Relaxed point defects in CuBe2GaS4 (I-42m)

Each is one defect in a periodic cell, named by the atoms that it adds and removes. Nearby atoms may have rearranged, and its site needn't be the most stable one. Unless it was free, the lattice is the bulk crystal's, which may come from another functional.

Co in place of one Ga atom (Be12CoCu6Ga5S24, charge +1, atomic moments summing to 1 μB), relaxed in r2SCAN:
48
Lattice="2.5382 -7.6145 -5.1012 2.5382 7.6145 -5.1012 7.6145 -2.5382 5.1012" pbc="T T T"
Be 5.073 -2.539 -7.662
S 3.808 -3.798 -6.49
S 6.313 -1.232 -6.508
S 3.843 1.234 -6.508
Cu 7.557 -2.485 -5.158
Cu 2.584 2.474 -5.157
Ga 5.076 -5.07 -5.096
Co 5.081 -0.002 -5.106
Ga 5.068 5.066 -5.104
Cu 2.599 -2.467 -5.049
Cu 7.55 2.462 -5.037
S 3.802 -6.347 -3.72
S 6.36 -3.801 -3.709
S 11.43 -3.807 -3.715
S 8.881 -1.27 -3.726
S 3.859 -1.234 -3.692
S 6.307 1.216 -3.681
S 3.794 3.782 -3.717
Be 5.071 -7.612 -2.571
Be 2.552 -5.082 -2.559
Be 7.618 -5.083 -2.554
Be 10.159 -2.541 -2.569
Be 7.591 5.081 -2.552
Be 5.092 -2.535 -2.537
Be 2.545 -0.004 -2.54
Be 7.613 -0.025 -2.54
Be 5.051 2.513 -2.54
S 8.882 -8.894 -1.401
S 6.335 -6.34 -1.392
S 3.82 -3.82 -1.385
S 8.891 -3.812 -1.397
S 1.259 -1.272 -1.396
S 6.352 -1.277 -1.379
S 8.901 1.246 -1.385
S 3.796 1.26 -1.377
S 6.31 3.809 -1.38
Ga 7.622 -7.608 -0.013
Ga 7.614 -2.556 0.002
Cu 5.078 -0.01 -0.001
Ga 7.613 2.534 0.013
Cu 10.151 5.072 -0.004
S 8.916 -6.32 1.376
S 6.311 -3.837 1.389
S 3.802 -1.27 1.384
S 8.889 -1.277 1.392
S 6.341 1.256 1.389
Be 7.623 -5.081 2.547
Be 7.613 -0.002 2.551

Ge in place of one S atom (Be12Cu6Ga6GeS23, charge -2), loosely relaxed in r2SCAN:
48
Lattice="2.5382 -7.6145 -5.1012 2.5382 7.6145 -5.1012 7.6145 -2.5382 5.1012" pbc="T T T"
Be 5.062 -2.529 -7.665
Be 7.646 -0.042 -7.624
Be 5.049 2.574 -7.622
S 3.814 -3.781 -6.556
S 6.356 -1.339 -6.447
S 3.752 1.273 -6.434
Cu 2.569 -2.558 -5.111
Cu 7.659 -2.555 -5.068
Ga 5.089 -0.013 -5.135
Ga 4.962 -5.179 -5.039
S 6.389 -3.785 -3.697
S 11.391 -3.819 -3.743
S 3.827 -1.277 -3.716
S 8.922 -1.249 -3.711
S 6.37 1.272 -3.747
S 3.816 3.842 -3.74
Ge 3.7 -6.458 -3.616
Be 7.578 -5.069 -2.552
Be 5.108 -2.566 -2.568
Be 10.168 -2.533 -2.55
Be 2.568 0.017 -2.555
Be 7.631 0.008 -2.571
Be 5.077 2.537 -2.591
S 3.837 1.297 -1.462
S 8.875 -8.895 -1.426
S 6.377 -6.365 -1.362
S 3.798 -3.766 -1.371
S 8.897 -3.813 -1.392
S 1.265 -1.262 -1.434
S 6.358 -1.248 -1.399
S 8.878 1.287 -1.396
S 6.349 3.809 -1.41
Ga 7.689 -7.587 0.007
Cu 5.085 -5.066 -0.035
Ga 2.56 -2.466 -0.006
Ga 7.629 -2.53 -0.018
Cu 5.038 0.008 -0.034
Cu 10.122 0.025 0.026
Ga 7.579 2.531 0.012
S 8.883 -6.292 1.425
S 6.348 -3.802 1.369
S 3.85 -1.278 1.416
S 8.87 -1.259 1.396
S 6.304 1.255 1.383
Be 7.622 -5.051 2.528
Be 5.088 -2.536 2.529
Be 7.607 0.021 2.56
Cu 7.584 -2.569 5.041

Ge in place of one S atom (Be12Cu6Ga6GeS23), loosely relaxed in r2SCAN:
48
Lattice="2.5382 -7.6145 -5.1012 2.5382 7.6145 -5.1012 7.6145 -2.5382 5.1012" pbc="T T T"
Be 5.132 -2.516 -7.632
Be 7.68 -0.146 -7.599
Be 4.931 2.577 -7.593
S 3.81 -3.748 -6.577
S 6.384 -1.345 -6.405
S 3.738 1.277 -6.4
Ga 4.966 -5.199 -5.246
Ga 5.096 -0.006 -5.1
Ga 10.147 0.032 -5.056
Cu 7.611 -2.632 -5.001
Cu 2.515 2.59 -5.042
S 6.266 -3.902 -3.722
S 11.481 -3.728 -3.681
S 3.809 -1.294 -3.737
S 8.883 -1.28 -3.689
S 6.382 1.277 -3.724
S 3.84 3.845 -3.71
Ge 3.805 -6.363 -3.552
Be 7.58 -5.089 -2.569
Be 5.066 -2.577 -2.581
Be 2.6 0.023 -2.601
Be 5.122 2.557 -2.581
Be 10.142 -2.51 -2.497
Be 7.613 0.004 -2.544
S 3.874 1.279 -1.486
S 8.907 -8.805 -1.391
S 6.349 -6.372 -1.385
S 3.789 -3.819 -1.39
S 8.869 -3.829 -1.405
S 6.337 -1.279 -1.412
S 1.342 -1.234 -1.393
S 8.901 1.294 -1.378
S 6.376 3.846 -1.385
Cu 10.034 4.966 -0.163
Cu 5.096 -5.071 -0.014
Cu 10.152 -5.1 -0.02
Ga 2.599 -2.519 0.02
Ga 7.62 -2.532 -0.018
Cu 5.087 0.029 -0.029
Ga 7.638 2.577 -0.002
S 8.854 -6.288 1.415
S 6.354 -3.801 1.391
S 3.897 -1.283 1.397
S 8.875 -1.261 1.392
S 6.353 1.303 1.358
Be 5.115 -2.534 2.543
Be 7.636 0.062 2.509
Be 7.611 -5.043 2.55

Ge in place of one S atom (Be12Cu6Ga6GeS23, charge +2), loosely relaxed in r2SCAN:
48
Lattice="2.5382 -7.6145 -5.1012 2.5382 7.6145 -5.1012 7.6145 -2.5382 5.1012" pbc="T T T"
Be 5.113 -2.525 -7.652
Be 7.739 -0.211 -7.406
Be 4.818 2.705 -7.402
S 3.777 -3.745 -6.595
S 6.358 -1.35 -6.393
S 3.735 1.266 -6.419
Ga 4.931 -5.178 -5.284
Ga 5.087 -0.004 -5.057
Ga 10.154 -0.001 -5.06
Cu 7.603 -2.678 -5.015
S 6.216 -3.913 -3.739
S 11.505 -3.701 -3.706
S 3.781 -1.294 -3.749
S 8.86 -1.282 -3.711
S 6.364 1.296 -3.728
S 3.826 3.843 -3.719
Ge 3.751 -6.418 -3.554
Be 7.584 -5.09 -2.61
Be 5.042 -2.556 -2.6
Be 2.578 0.029 -2.624
Be 7.59 0.012 -2.563
Be 5.103 2.561 -2.582
Be 10.116 -2.52 -2.538
S 3.84 1.275 -1.484
S 8.904 -8.809 -1.426
S 6.351 -6.361 -1.375
S 3.773 -3.803 -1.379
S 8.855 -3.831 -1.445
S 6.318 -1.275 -1.439
S 1.315 -1.225 -1.417
S 8.903 1.306 -1.425
S 6.372 3.868 -1.424
Cu 10.131 -5.079 -0.05
Ga 7.608 -2.529 -0.061
Cu 5.099 0.047 -0.064
Cu 5.078 -5.067 -0.04
Ga 2.555 -2.485 0.035
Cu 10.107 0.07 0.025
Ga 7.648 2.603 -0.04
S 8.874 -1.268 1.349
S 6.363 1.322 1.317
S 8.895 -6.311 1.394
S 6.338 -3.782 1.352
S 3.842 -1.189 1.374
Be 7.593 -5.019 2.529
Be 5.11 -2.512 2.523
Be 7.63 0.068 2.458
Cu 7.57 -2.553 4.966

Ge in place of one S atom (Be12Cu6Ga6GeS23, charge -1, atomic moments summing to 0.6 μB), relaxed in r2SCAN:
48
Lattice="2.5382 -7.6145 -5.1012 2.5382 7.6145 -5.1012 7.6145 -2.5382 5.1012" pbc="T T T"
Be 5.092 -2.525 -7.648
Be 7.655 -0.104 -7.624
Be 4.981 2.57 -7.62
S 3.816 -3.766 -6.56
S 6.367 -1.342 -6.431
S 3.739 1.276 -6.42
Ga 4.981 -5.176 -5.136
Cu 2.552 -2.556 -5.116
Ga 5.09 -0.008 -5.122
Cu 7.641 -2.583 -5.043
S 6.338 -3.832 -3.717
S 11.421 -3.786 -3.706
S 3.817 -1.281 -3.727
S 8.901 -1.262 -3.699
S 6.374 1.276 -3.738
S 3.827 3.843 -3.727
Ge 3.748 -6.415 -3.604
Be 7.576 -5.077 -2.565
Be 5.087 -2.571 -2.58
Be 2.586 0.025 -2.576
Be 7.62 0.008 -2.559
Be 5.1 2.549 -2.588
Be 10.149 -2.524 -2.523
S 3.857 1.294 -1.472
S 8.891 -8.848 -1.406
S 6.356 -6.371 -1.383
S 3.791 -3.798 -1.391
S 8.876 -3.82 -1.396
S 6.348 -1.266 -1.408
S 1.301 -1.243 -1.414
S 8.886 1.29 -1.389
S 6.364 3.826 -1.398
Cu 10.074 5.005 -0.093
Ga 7.639 -7.584 0.02
Cu 5.088 -5.069 -0.03
Ga 2.576 -2.499 -0.003
Ga 7.622 -2.53 -0.015
Cu 5.064 0.017 -0.035
Cu 10.121 0.04 0.043
Ga 7.606 2.55 0.007
S 8.86 -6.289 1.413
S 6.347 -3.803 1.381
S 3.872 -1.287 1.399
S 8.87 -1.26 1.396
S 6.328 1.276 1.372
Be 7.615 -5.045 2.54
Be 5.102 -2.535 2.538
Be 7.622 0.045 2.539

Ge in place of one S atom (Be12Cu6Ga6GeS23, charge +1, atomic moments summing to 0.7 μB), relaxed in r2SCAN:
48
Lattice="2.5382 -7.6145 -5.1012 2.5382 7.6145 -5.1012 7.6145 -2.5382 5.1012" pbc="T T T"
Be 5.113 -2.517 -7.653
Be 7.702 -0.173 -7.492
Be 4.874 2.636 -7.491
S 3.787 -3.742 -6.592
S 6.359 -1.341 -6.409
S 3.73 1.271 -6.415
Ga 4.955 -5.172 -5.29
Ga 5.086 0.002 -5.078
Ga 10.138 0.016 -5.065
Cu 7.601 -2.644 -5.013
S 6.234 -3.9 -3.743
S 11.485 -3.71 -3.698
S 3.79 -1.29 -3.75
S 8.865 -1.275 -3.701
S 6.368 1.291 -3.727
S 3.826 3.847 -3.721
Ge 3.779 -6.376 -3.591
Be 7.578 -5.079 -2.597
Be 5.049 -2.56 -2.596
Be 2.583 0.031 -2.622
Be 7.593 0.011 -2.555
Be 5.107 2.565 -2.586
Be 10.119 -2.515 -2.522
S 3.851 1.281 -1.492
S 8.9 -8.798 -1.415
S 6.34 -6.354 -1.389
S 3.781 -3.814 -1.394
S 8.854 -3.827 -1.425
S 6.315 -1.27 -1.428
S 1.326 -1.223 -1.41
S 8.896 1.304 -1.407
S 6.367 3.86 -1.407
Cu 5.083 -5.064 -0.023
Cu 10.136 -5.088 -0.036
Ga 2.567 -2.504 0.015
Ga 7.603 -2.525 -0.045
Cu 5.077 0.043 -0.043
Cu 10.112 0.065 0.035
Ga 7.636 2.589 -0.023
S 6.348 1.316 1.335
S 8.868 -6.305 1.401
S 6.342 -3.787 1.374
S 8.868 -1.261 1.362
S 3.853 -1.237 1.384
Be 7.6 -5.031 2.535
Be 5.102 -2.517 2.528
Be 7.628 0.07 2.474
Cu 7.528 -2.593 4.95

Mn in place of one Ga atom (Be12Cu6Ga5MnS24, charge +4), relaxed in r2SCAN:
48
Lattice="2.5382 -7.6145 -5.1012 2.5382 7.6145 -5.1012 7.6145 -2.5382 5.1012" pbc="T T T"
Be 5.033 -2.594 -7.664
S 3.795 -3.825 -6.49
S 6.27 -1.237 -6.412
S 3.909 1.217 -6.4
Ga 5.084 -5.084 -5.089
Cu 2.579 -2.514 -5.097
Cu 7.607 -2.464 -5.109
Mn 5.095 -0.012 -5.1
Cu 2.568 2.481 -5.122
Cu 7.589 2.485 -5.097
S 3.86 -1.186 -3.816
S 6.297 1.185 -3.786
S 3.81 -6.362 -3.704
S 6.368 -3.796 -3.727
S 11.444 -3.828 -3.697
S 8.94 -1.287 -3.688
S 3.798 3.793 -3.728
Be 5.107 -7.581 -2.557
Be 7.623 -5.074 -2.552
Be 5.125 -2.578 -2.561
Be 2.61 -5.057 -2.545
Be 10.162 -2.588 -2.54
Be 7.655 -0.055 -2.539
Be 2.464 0.062 -2.55
Be 10.144 2.517 -2.538
Be 5.039 2.57 -2.544
Be 7.59 5.068 -2.543
S 8.894 -8.889 -1.413
S 6.358 -6.35 -1.383
S 3.834 -3.786 -1.392
S 8.878 -3.812 -1.371
S 1.253 -1.261 -1.409
S 6.313 -1.272 -1.405
S 8.88 1.229 -1.393
S 3.797 1.254 -1.424
S 6.306 3.822 -1.393
Ga 7.665 -7.607 0.023
Ga 7.562 -2.564 0.016
Ga 2.534 -2.52 0.01
Cu 5.06 0.002 -0.025
Ga 7.598 2.533 0
Cu 10.122 5.078 -0.013
S 8.942 -6.315 1.418
S 6.29 -3.86 1.406
S 3.807 -1.26 1.405
S 8.847 -1.257 1.364
S 6.313 1.266 1.378
Be 7.58 0.008 2.532

Mn in place of one Ga atom (Be12Cu6Ga5MnS24, charge +2), loosely relaxed in r2SCAN:
48
Lattice="2.5382 -7.6145 -5.1012 2.5382 7.6145 -5.1012 7.6145 -2.5382 5.1012" pbc="T T T"
Be 5.045 -2.583 -7.65
S 3.811 -3.831 -6.477
S 6.295 -1.243 -6.43
S 3.9 1.221 -6.429
Ga 5.087 -5.104 -5.096
Cu 2.582 -2.51 -5.073
Cu 7.611 -2.488 -5.104
Mn 5.099 -0.006 -5.093
Cu 2.57 2.473 -5.109
Cu 7.58 2.483 -5.063
Cu 2.552 7.586 -5.081
S 3.874 -1.211 -3.759
S 3.823 -6.376 -3.688
S 6.36 -3.812 -3.723
S 11.443 -3.817 -3.684
S 8.94 -1.274 -3.694
S 6.309 1.198 -3.736
S 3.811 3.8 -3.724
Be 5.116 -2.567 -2.553
Be 2.507 0.023 -2.551
Be 5.118 -7.597 -2.54
Be 2.602 -5.06 -2.548
Be 7.623 -5.081 -2.547
Be 10.154 -2.578 -2.536
Be 7.653 -0.052 -2.532
Be 10.169 2.523 -2.535
Be 5.042 2.553 -2.532
Be 7.607 5.071 -2.534
S 8.906 -8.915 -1.383
S 6.363 -6.348 -1.365
S 3.832 -3.801 -1.38
S 8.885 -3.815 -1.373
S 1.278 -1.268 -1.398
S 6.334 -1.274 -1.402
S 3.814 1.24 -1.405
S 8.9 1.238 -1.38
S 6.328 3.808 -1.379
Ga 7.668 -7.619 -0.005
Ga 7.574 -2.569 0.006
Ga 2.552 -2.521 0.002
Cu 5.086 -0.015 0.006
Ga 7.617 2.525 0.026
S 8.932 -6.331 1.409
S 6.31 -3.858 1.415
S 3.811 -1.272 1.413
S 8.854 -1.286 1.378
S 6.336 1.256 1.403
Be 7.599 -0.014 2.558

Mn in place of one Ga atom (Be12Cu6Ga5MnS24, atomic moments summing to 3.7 μB), relaxed in r2SCAN:
48
Lattice="2.5382 -7.6145 -5.1012 2.5382 7.6145 -5.1012 7.6145 -2.5382 5.1012" pbc="T T T"
Be 5.085 -2.55 -7.686
S 6.359 -1.26 -6.589
S 3.795 1.248 -6.577
S 3.805 -3.79 -6.499
Cu 7.548 -2.48 -5.152
Ga 5.074 -5.062 -5.106
Cu 2.578 -2.492 -5.081
Cu 12.672 -2.534 -5.095
Mn 5.082 -0.007 -5.108
Cu 2.599 2.446 -5.131
Cu 7.58 2.478 -5.059
Ga 5.077 5.05 -5.103
S 3.807 -6.345 -3.732
S 6.34 -3.786 -3.71
S 11.418 -3.81 -3.718
S 8.857 -1.267 -3.734
S 3.815 3.761 -3.717
S 3.78 -1.265 -3.635
S 6.37 1.255 -3.624
Be 5.096 -7.621 -2.598
Be 2.535 -5.083 -2.577
Be 10.131 -2.534 -2.589
Be 7.609 -5.064 -2.549
Be 5.048 -2.535 -2.528
Be 2.528 -0.022 -2.514
Be 7.627 0.003 -2.52
Be 5.09 2.515 -2.528
Be 10.162 2.527 -2.542
S 8.88 -8.879 -1.394
S 6.334 -6.339 -1.405
S 3.806 -3.847 -1.375
S 8.884 -3.802 -1.396
S 1.247 -1.279 -1.363
S 6.352 -1.28 -1.379
S 8.921 1.241 -1.352
S 3.803 1.266 -1.371
S 6.332 3.826 -1.365
Ga 7.605 -7.603 -0.008
Ga 7.615 -2.547 0.014
Cu 5.09 -0.003 -0.005
Ga 7.619 2.53 0.001
S 8.896 -6.328 1.37
S 6.337 -3.834 1.398
S 3.832 -1.28 1.368
S 8.889 -1.274 1.408
S 6.336 1.272 1.391
Be 5.077 -2.541 2.549
Be 7.612 0.007 2.547

Mn in place of one Ga atom (Be12Cu6Ga5MnS24, charge -2, atomic moments summing to 4 μB), relaxed in r2SCAN:
48
Lattice="2.5382 -7.6145 -5.1012 2.5382 7.6145 -5.1012 7.6145 -2.5382 5.1012" pbc="T T T"
Be 5.125 -2.539 -7.68
Be 7.597 -0.046 -7.68
Be 5.025 2.521 -7.666
S 6.363 -1.297 -6.597
S 3.774 1.281 -6.59
S 3.813 -3.788 -6.506
Ga 5.074 -5.071 -5.103
Cu 2.577 -2.493 -5.1
Cu 7.552 -2.507 -5.121
Cu 12.67 -2.536 -5.097
Mn 5.076 -0.012 -5.109
Ga 10.125 0.012 -5.099
Cu 2.576 2.472 -5.108
Cu 7.59 2.486 -5.07
Ga 5.078 5.034 -5.099
S 3.794 -6.348 -3.721
S 6.34 -3.793 -3.696
S 11.417 -3.808 -3.709
S 8.831 -1.261 -3.733
S 3.818 3.748 -3.714
S 3.784 -1.299 -3.616
S 6.371 1.278 -3.619
Be 10.147 -2.488 -2.581
Be 7.616 5.07 -2.552
Be 7.61 -5.065 -2.547
Be 5.028 -2.541 -2.529
Be 2.557 -0.053 -2.524
Be 7.605 0.033 -2.54
Be 5.125 2.518 -2.542
Be 10.154 2.529 -2.544
S 8.879 -8.874 -1.397
S 6.327 -6.346 -1.418
S 3.802 -3.863 -1.382
S 8.894 -3.795 -1.407
S 1.246 -1.284 -1.362
S 6.353 -1.277 -1.387
S 3.818 1.265 -1.379
S 8.916 1.253 -1.363
S 6.34 3.837 -1.369
Ga 7.627 -2.54 0.012
Cu 5.097 -0.003 -0.003
Ga 7.627 2.546 -0.015
S 8.884 -6.311 1.359
S 6.342 -3.823 1.399
S 3.837 -1.282 1.367
S 8.906 -1.279 1.42
S 6.349 1.273 1.395
Be 7.629 0.006 2.551

Mn in place of one Ga atom (Be12Cu6Ga5MnS24, charge -1, atomic moments summing to 4.5 μB), relaxed in r2SCAN:
48
Lattice="2.5382 -7.6145 -5.1012 2.5382 7.6145 -5.1012 7.6145 -2.5382 5.1012" pbc="T T T"
Be 5.118 -2.544 -7.68
Be 7.605 -0.04 -7.686
Be 5.033 2.528 -7.673
S 6.366 -1.297 -6.59
S 3.775 1.283 -6.586
S 3.814 -3.793 -6.502
Ga 5.074 -5.069 -5.103
Cu 2.572 -2.497 -5.104
Cu 7.559 -2.509 -5.115
Cu 12.668 -2.537 -5.096
Mn 5.075 -0.008 -5.107
Ga 10.129 0.011 -5.1
Cu 2.573 2.476 -5.104
Cu 7.593 2.487 -5.074
Ga 5.078 5.039 -5.102
S 3.799 -6.345 -3.73
S 6.338 -3.797 -3.702
S 11.416 -3.812 -3.713
S 8.839 -1.259 -3.735
S 3.819 3.755 -3.719
S 3.782 -1.3 -3.622
S 6.371 1.28 -3.619
Be 7.61 -5.07 -2.55
Be 10.145 -2.498 -2.582
Be 7.615 5.07 -2.553
Be 5.036 -2.546 -2.527
Be 2.55 -0.044 -2.521
Be 7.613 0.028 -2.533
Be 5.118 2.527 -2.534
Be 10.153 2.527 -2.545
S 8.877 -8.873 -1.392
S 6.329 -6.35 -1.413
S 3.8 -3.859 -1.378
S 8.888 -3.796 -1.403
S 1.248 -1.283 -1.359
S 6.356 -1.283 -1.38
S 3.812 1.27 -1.373
S 8.914 1.254 -1.359
S 6.343 3.836 -1.364
Ga 7.626 -2.543 0.013
Cu 5.096 -0.002 -0.006
Ga 7.624 2.543 -0.014
S 8.883 -6.314 1.357
S 6.343 -3.822 1.393
S 3.835 -1.283 1.361
S 8.902 -1.282 1.413
S 6.349 1.272 1.389
Be 7.626 0.003 2.551

Mn in place of one Ga atom (Be12Cu6Ga5MnS24, charge +1, atomic moments summing to 2.8 μB), relaxed in r2SCAN:
48
Lattice="2.5382 -7.6145 -5.1012 2.5382 7.6145 -5.1012 7.6145 -2.5382 5.1012" pbc="T T T"
Be 5.076 -2.565 -7.68
S 6.346 -1.268 -6.557
S 3.82 1.256 -6.565
S 3.816 -3.8 -6.486
Ga 5.087 -5.068 -5.09
Cu 7.556 -2.484 -5.146
Mn 5.088 0.002 -5.098
Cu 2.599 2.446 -5.138
Ga 5.083 5.055 -5.092
Cu 2.539 7.607 -5.095
Cu 2.616 -2.465 -5.048
Cu 7.561 2.446 -5.025
S 3.812 -6.349 -3.721
S 6.367 -3.8 -3.696
S 11.435 -3.817 -3.714
S 8.879 -1.271 -3.727
S 3.811 3.761 -3.714
S 3.841 -1.266 -3.626
S 6.348 1.235 -3.61
Be 5.097 -7.614 -2.589
Be 2.563 -5.068 -2.582
Be 10.146 -2.554 -2.588
Be 7.628 -5.084 -2.542
Be 5.103 -2.561 -2.5
Be 2.539 -0.009 -2.499
Be 7.642 -0.039 -2.503
Be 5.064 2.526 -2.501
Be 10.17 2.524 -2.541
Be 7.608 5.072 -2.542
S 8.89 -8.897 -1.392
S 6.342 -6.347 -1.39
S 3.824 -3.844 -1.366
S 8.902 -3.813 -1.387
S 1.261 -1.285 -1.371
S 6.364 -1.289 -1.359
S 8.922 1.234 -1.361
S 3.811 1.257 -1.357
S 6.328 3.814 -1.356
Ga 7.629 -7.612 -0.009
Ga 7.627 -2.565 0.022
Cu 5.095 -0.013 0.012
Ga 7.623 2.521 0.021
S 8.92 -6.314 1.368
S 6.326 -3.849 1.4
S 3.826 -1.281 1.385
S 8.901 -1.29 1.413
S 6.349 1.253 1.404
Be 7.621 -0.008 2.56
